Relaxed crystal structures

Al2O3 (R3m), relaxed in HSE06:
{"group": "R3m", "cell": {"a": 3, "c": 17.311}, "sites": [["Al", "3a", 0, 0, 0], ["Al", "3a", 0, 0, 0.4997], ["O", "3a", 0, 0, 0.3864], ["O", "3a", 0, 0, 0.6109], ["O", "3a", 0, 0, 0.1648]]}

Al2O3 (Pnma), relaxed in HSE06:
{"group": "Pnma", "cell": {"a": 5.623, "b": 2.908, "c": 11.399}, "sites": [["Al", "4c", 0.3787, 0.25, 0.1586], ["Al", "4c", 0.8629, 0.75, 0.0918], ["O", "4c", 0.6545, 0.25, 0.0867], ["O", "4c", 0.3772, 0.75, 0.2444], ["O", "4c", 0.1045, 0.25, 0.0779]]}
